Relaxed structures: Al0.125Ga0.875N/In0.125Al0.3125Ga0.5625N on GaN(0001)

Each layer is strained to the substrate's lattice, and an alloy is one quasirandom cell.

A superlattice of the two layers (Al13Ga32In3N48), relaxed in r2SCAN:
96
Lattice="6.364 0 0 -3.182 5.5114 0 0 0 31.0789" pbc="T T T"
N 1.556 0.921 0.64
N 4.791 0.927 0.635
N -0.014 3.646 0.631
N 3.179 3.677 0.653
Al -0.009 1.837 1.239
Ga 3.174 1.828 1.268
Ga -1.591 4.59 1.292
Ga 1.575 4.591 1.279
N 3.175 1.835 3.212
N -0.007 1.878 3.155
N -1.563 4.571 3.241
N 1.549 4.57 3.233
Ga 1.574 0.923 3.83
Ga 4.776 0.921 3.828
Al -0.006 3.662 3.828
Ga 3.174 3.673 3.846
N -0.005 3.667 5.729
N 1.582 0.919 5.784
N 4.771 0.918 5.783
N 3.176 3.672 5.798
Ga -0.006 1.841 6.417
Ga 3.177 1.831 6.423
Ga -1.587 4.588 6.412
Ga 1.576 4.589 6.413
N -0.004 1.838 8.368
N 3.179 1.831 8.382
N -1.588 4.593 8.372
N 1.581 4.593 8.373
Ga 1.582 0.919 9.019
Ga 4.775 0.918 9.021
Ga -0.003 3.669 9.02
Ga 3.178 3.675 8.999
N 3.18 3.677 10.949
N 1.55 0.939 10.983
N 4.811 0.938 10.988
N -0.001 3.631 10.978
Al 0 1.841 11.608
Ga 3.179 1.841 11.587
Ga -1.593 4.59 11.593
Ga 1.59 4.587 11.596
N 3.18 1.85 13.533
N 0.003 1.881 13.524
N -1.563 4.569 13.544
N 1.565 4.566 13.552
Ga 4.766 0.913 14.143
Ga 1.6 0.911 14.158
Al -0.002 3.688 14.153
Ga 3.186 3.679 14.197
N -0.035 3.795 16.04
N 1.679 0.828 16.101
N 4.685 0.867 16.075
N 3.219 3.696 16.178
In 0.002 1.848 16.809
Ga 3.184 1.823 16.779
Al -1.566 4.598 16.76
Ga 1.572 4.596 16.769
N -1.539 4.616 18.683
N 3.19 1.79 18.757
N 1.553 4.617 18.752
N 0.004 1.838 18.94
Ga 3.197 3.681 19.321
Al 1.61 0.902 19.375
Al 4.767 0.912 19.403
Al -0.002 3.694 19.381
N 1.611 0.902 21.265
N 4.77 0.914 21.304
N -0.002 3.696 21.268
N 3.199 3.683 21.27
Ga 0.026 1.849 21.897
Ga 3.173 1.854 21.927
Ga 1.604 4.574 21.929
Ga -1.589 4.593 21.952
N 0.108 1.898 23.852
N 3.097 1.946 23.869
N 1.644 4.463 23.871
N -1.628 4.57 23.92
Ga 1.614 0.92 24.536
Ga 0.013 3.692 24.536
In 4.771 0.917 24.56
Al 3.182 3.673 24.565
N 1.691 0.828 26.493
N 3.218 3.694 26.519
N -0.028 3.805 26.494
N 4.689 0.87 26.661
Ga 3.166 1.841 27.232
Al -1.58 4.599 27.171
Ga 1.587 4.577 27.23
In 0.04 1.859 27.258
N -1.556 4.614 29.114
N 3.164 1.796 29.208
N 1.546 4.599 29.204
N -0.003 1.836 29.378
Al 1.59 0.901 29.828
Al 4.757 0.908 29.818
Al -0.015 3.684 29.823
Ga 3.185 3.678 29.784

A superlattice of the two layers (Al11Ga35In2N48), relaxed in r2SCAN:
96
Lattice="6.364 0 0 -3.182 5.5114 0 0 0 31.0789" pbc="T T T"
N 3.175 1.834 0.622
N -0.007 1.875 0.623
N 1.548 4.569 0.643
N -1.563 4.57 0.652
Ga 1.58 0.918 1.257
Ga 4.77 0.917 1.254
Al -0.006 3.668 1.254
Ga 3.174 3.672 1.263
N 1.586 0.917 3.212
N 4.768 0.916 3.211
N -0.005 3.67 3.156
N 3.176 3.671 3.218
Ga -0.005 1.841 3.841
Ga -1.588 4.588 3.841
Ga 1.578 4.588 3.842
Ga 3.177 1.833 3.855
N -0.003 1.838 5.796
N 3.179 1.833 5.814
N -1.589 4.592 5.802
N 1.583 4.592 5.803
Ga 1.583 0.918 6.45
Ga 3.179 3.676 6.437
Ga 4.775 0.918 6.45
Ga -0.003 3.67 6.451
N 1.552 0.937 8.415
N 4.81 0.937 8.415
N -0.001 3.634 8.409
N 3.181 3.678 8.393
Al -0.001 1.841 9.03
Ga 3.181 1.837 9.022
Ga -1.588 4.592 9.036
Ga 1.587 4.592 9.035
N 0.001 1.881 10.933
N 3.183 1.839 10.973
N -1.555 4.574 10.996
N 1.557 4.574 10.995
Ga 1.583 0.925 11.598
Ga 4.783 0.924 11.597
Al 0.002 3.667 11.594
Ga 3.183 3.677 11.612
N 0.004 3.668 13.496
N 1.589 0.924 13.552
N 4.782 0.922 13.551
N 3.184 3.675 13.568
Ga 0.002 1.845 14.201
Ga 3.187 1.832 14.193
Ga -1.576 4.593 14.179
Ga 1.583 4.594 14.185
N -1.545 4.615 16.136
N 1.555 4.617 16.147
N 0.003 1.841 16.175
N 3.188 1.794 16.153
Al 1.596 0.916 16.734
Al 0.002 3.678 16.739
Ga 3.191 3.679 16.724
Al 4.777 0.92 16.751
N 1.596 0.911 18.628
N -0.002 3.681 18.631
N 4.777 0.919 18.661
N 3.193 3.68 18.661
Ga 0.021 1.848 19.288
Ga 3.17 1.848 19.293
Ga -1.588 4.594 19.312
Ga 1.596 4.576 19.295
N 0.102 1.895 21.235
N 3.093 1.941 21.238
N 1.637 4.463 21.239
N -1.628 4.571 21.286
Ga 1.612 0.917 21.91
In 4.765 0.914 21.938
Ga 0.009 3.692 21.91
Al 3.18 3.672 21.93
N 1.689 0.828 23.868
N 3.218 3.694 23.887
N -0.029 3.803 23.868
N 4.688 0.869 24.04
Al -1.581 4.598 24.546
Ga 3.165 1.844 24.605
In 0.038 1.858 24.639
Ga 1.589 4.574 24.603
N -1.559 4.612 26.491
N 3.163 1.798 26.584
N 1.548 4.596 26.58
N -0.003 1.835 26.763
Al 1.592 0.899 27.206
Al 4.753 0.905 27.197
Al -0.015 3.686 27.202
Ga 3.185 3.677 27.173
N 1.59 0.9 29.097
N 4.756 0.906 29.093
N -0.014 3.685 29.09
N 3.179 3.676 29.131
Ga -0.01 1.835 29.727
Ga 3.173 1.828 29.751
Ga -1.593 4.589 29.776
Ga 1.575 4.589 29.762
